Relaxed structures from a DFT study of AlHCl2 adsorbed on Al-terminated Al3Ti(110)

They can include metastable forms and reference structures, such as a clean host or a free molecule. Learned potentials proposed many of the starting structures, and made any amorphous part.

A slab (Al67Cl2HTi18), relaxed in rev-vdW-DF2 with the first 48 atoms held:
88
Lattice="10.842 0 0 -2.7105 12.9145 0 0 0 25" pbc="T T F"
Al 1.355 2.152 6
Al 4.066 2.152 6
Al 6.776 2.152 6
Al 9.487 2.152 6
Al -1.355 6.457 6
Al 1.355 6.457 6
Al 4.066 6.457 6
Al 6.776 6.457 6
Al -1.355 10.762 6
Al 1.355 10.762 6
Al 4.066 10.762 6
Al 6.776 10.762 6
Al 0 0 7.355
Ti 2.711 0 7.355
Al 5.421 0 7.355
Ti 8.132 0 7.355
Ti 0 4.305 7.355
Al 2.71 4.305 7.355
Ti 5.421 4.305 7.355
Al 8.132 4.305 7.355
Al 0 8.61 7.355
Ti 2.711 8.61 7.355
Al 5.421 8.61 7.355
Ti 8.131 8.61 7.355
Al 1.355 2.152 8.71
Al 4.066 2.152 8.71
Al 6.776 2.152 8.71
Al 9.487 2.152 8.71
Al -1.355 6.457 8.71
Al 1.355 6.457 8.71
Al 4.066 6.457 8.71
Al 6.776 6.457 8.71
Al -1.355 10.762 8.71
Al 1.355 10.762 8.71
Al 4.066 10.762 8.71
Al 6.776 10.762 8.71
Ti 0 0 10.066
Al 2.711 0 10.066
Ti 5.421 0 10.066
Al 8.132 0 10.066
Al 0 4.305 10.066
Ti 2.71 4.305 10.066
Al 5.421 4.305 10.066
Ti 8.132 4.305 10.066
Ti 0 8.61 10.066
Al 2.711 8.61 10.066
Ti 5.421 8.61 10.066
Al 8.131 8.61 10.066
Al 1.354 2.14 11.416
Al 4.071 2.152 11.4
Al 6.78 2.159 11.389
Al 9.485 2.155 11.38
Al -1.355 6.463 11.411
Al 1.355 6.459 11.412
Al 4.066 6.455 11.412
Al 6.774 6.461 11.412
Al -1.353 10.762 11.413
Al 1.357 10.759 11.382
Al 4.067 10.76 11.406
Al 6.778 10.76 11.393
Ti 0.014 12.913 12.744
Ti 8.137 0.003 12.768
Ti -0.009 4.301 12.78
Ti 5.423 4.296 12.785
Ti 2.708 8.614 12.784
Ti 8.124 8.627 12.792
Al 0.005 0.008 12.93
Al 5.441 0.028 12.908
Al 2.714 4.27 13.032
Al 8.128 4.332 12.956
Al -0.003 8.641 13.006
Al 5.413 8.604 12.966
Al 6.793 2.161 14.03
Al 9.448 2.16 14.018
Al 1.376 10.803 14.003
Al 6.753 10.763 14.035
Al 4.114 2.132 14.115
Al 1.287 2.195 14.149
Al -1.355 6.463 14.066
Al 1.349 6.457 14.063
Al 4.059 6.455 14.066
Al 6.77 6.461 14.069
Al -1.38 10.77 14.14
Al 4.062 10.776 14.06
Al 2.466 0.206 15.386
H 1.326 1.54 15.769
Cl 4.084 1.237 16.571
Cl -1.2 11.491 16.616

A slab (Al67Cl2HTi18), relaxed in rev-vdW-DF2 with the first 48 atoms held:
88
Lattice="10.842 0 0 -2.7105 12.9145 0 0 0 25" pbc="T T F"
Al 1.355 2.152 6
Al 4.066 2.152 6
Al 6.776 2.152 6
Al 9.487 2.152 6
Al -1.355 6.457 6
Al 1.355 6.457 6
Al 4.066 6.457 6
Al 6.776 6.457 6
Al -1.355 10.762 6
Al 1.355 10.762 6
Al 4.066 10.762 6
Al 6.776 10.762 6
Al 0 0 7.355
Ti 2.711 0 7.355
Al 5.421 0 7.355
Ti 8.132 0 7.355
Ti 0 4.305 7.355
Al 2.71 4.305 7.355
Ti 5.421 4.305 7.355
Al 8.132 4.305 7.355
Al 0 8.61 7.355
Ti 2.711 8.61 7.355
Al 5.421 8.61 7.355
Ti 8.131 8.61 7.355
Al 1.355 2.152 8.71
Al 4.066 2.152 8.71
Al 6.776 2.152 8.71
Al 9.487 2.152 8.71
Al -1.355 6.457 8.71
Al 1.355 6.457 8.71
Al 4.066 6.457 8.71
Al 6.776 6.457 8.71
Al -1.355 10.762 8.71
Al 1.355 10.762 8.71
Al 4.066 10.762 8.71
Al 6.776 10.762 8.71
Ti 0 0 10.066
Al 2.711 0 10.066
Ti 5.421 0 10.066
Al 8.132 0 10.066
Al 0 4.305 10.066
Ti 2.71 4.305 10.066
Al 5.421 4.305 10.066
Ti 8.132 4.305 10.066
Ti 0 8.61 10.066
Al 2.711 8.61 10.066
Ti 5.421 8.61 10.066
Al 8.131 8.61 10.066
Al 1.349 2.16 11.427
Al 4.062 2.154 11.383
Al 6.774 2.151 11.409
Al 9.485 2.152 11.378
Al 1.349 6.452 11.429
Al 4.062 6.456 11.385
Al 6.774 6.459 11.407
Al 9.485 6.458 11.376
Al -1.352 10.763 11.41
Al 1.357 10.759 11.411
Al 4.069 10.76 11.41
Al 6.78 10.767 11.407
Ti 2.718 0.011 12.782
Ti 8.131 -0.001 12.777
Ti -0.029 4.304 12.793
Ti 5.409 4.306 12.77
Ti 2.719 8.595 12.783
Ti 8.131 8.615 12.778
Al 8.097 4.303 12.918
Al 0.007 0.034 12.986
Al 2.695 4.306 12.959
Al 0.007 8.581 12.992
Al 5.428 8.623 12.96
Al 2.716 12.898 12.965
Al 4.088 2.143 14.022
Al 9.432 2.154 13.991
Al 4.088 6.467 14.023
Al 9.435 6.456 13.989
Al 6.765 2.157 14.066
Al 6.767 6.453 14.063
Al -1.346 10.775 14.063
Al 1.355 10.755 14.067
Al 4.063 10.756 14.066
Al 6.782 10.766 14.06
Al 1.373 2.155 14.181
Al 1.373 6.458 14.182
Al -0.13 4.305 15.567
Cl 1.229 2.554 16.491
Cl 1.23 6.051 16.494
H 9.482 4.3 16.592

A slab (Al67Cl2HTi18), relaxed in rev-vdW-DF2 with the first 48 atoms held:
88
Lattice="10.842 0 0 -2.7105 12.9145 0 0 0 25" pbc="T T F"
Al 1.355 2.152 6
Al 4.066 2.152 6
Al 6.776 2.152 6
Al 9.487 2.152 6
Al -1.355 6.457 6
Al 1.355 6.457 6
Al 4.066 6.457 6
Al 6.776 6.457 6
Al -1.355 10.762 6
Al 1.355 10.762 6
Al 4.066 10.762 6
Al 6.776 10.762 6
Al 0 0 7.355
Ti 2.711 0 7.355
Al 5.421 0 7.355
Ti 8.132 0 7.355
Ti 0 4.305 7.355
Al 2.71 4.305 7.355
Ti 5.421 4.305 7.355
Al 8.132 4.305 7.355
Al 0 8.61 7.355
Ti 2.711 8.61 7.355
Al 5.421 8.61 7.355
Ti 8.131 8.61 7.355
Al 1.355 2.152 8.71
Al 4.066 2.152 8.71
Al 6.776 2.152 8.71
Al 9.487 2.152 8.71
Al -1.355 6.457 8.71
Al 1.355 6.457 8.71
Al 4.066 6.457 8.71
Al 6.776 6.457 8.71
Al -1.355 10.762 8.71
Al 1.355 10.762 8.71
Al 4.066 10.762 8.71
Al 6.776 10.762 8.71
Ti 0 0 10.066
Al 2.711 0 10.066
Ti 5.421 0 10.066
Al 8.132 0 10.066
Al 0 4.305 10.066
Ti 2.71 4.305 10.066
Al 5.421 4.305 10.066
Ti 8.132 4.305 10.066
Ti 0 8.61 10.066
Al 2.711 8.61 10.066
Ti 5.421 8.61 10.066
Al 8.131 8.61 10.066
Al 4.064 2.15 11.386
Al 1.355 2.15 11.409
Al 6.773 2.152 11.411
Al 9.486 2.151 11.391
Al 6.778 6.446 11.416
Al -1.354 6.459 11.382
Al 1.351 6.464 11.387
Al 4.061 6.456 11.4
Al -1.355 10.765 11.41
Al 1.358 10.767 11.41
Al 4.067 10.764 11.415
Al 6.778 10.762 11.412
Ti 5.405 4.302 12.745
Ti 2.711 0.007 12.785
Ti 8.137 0.014 12.791
Ti -0.006 4.309 12.768
Ti 2.707 8.604 12.785
Ti 8.14 8.604 12.781
Al 2.689 4.33 12.909
Al 8.126 4.316 12.929
Al 5.423 0.03 13.006
Al 0.004 8.634 12.954
Al 5.415 8.577 13.036
Al -2.705 12.91 12.967
Al 4.04 2.191 14.006
Al 9.508 2.151 14.034
Al -1.318 6.466 14.02
Al 1.337 6.464 14.027
Al 1.357 2.166 14.063
Al 6.796 2.164 14.137
Al 4.016 6.434 14.115
Al 6.843 6.504 14.149
Al -1.357 10.761 14.065
Al 1.365 10.762 14.065
Al 4.069 10.768 14.069
Al 6.774 10.764 14.064
Al 5.666 4.516 15.388
H 6.806 5.845 15.768
Cl 6.629 2.886 16.616
Cl 4.051 5.558 16.572
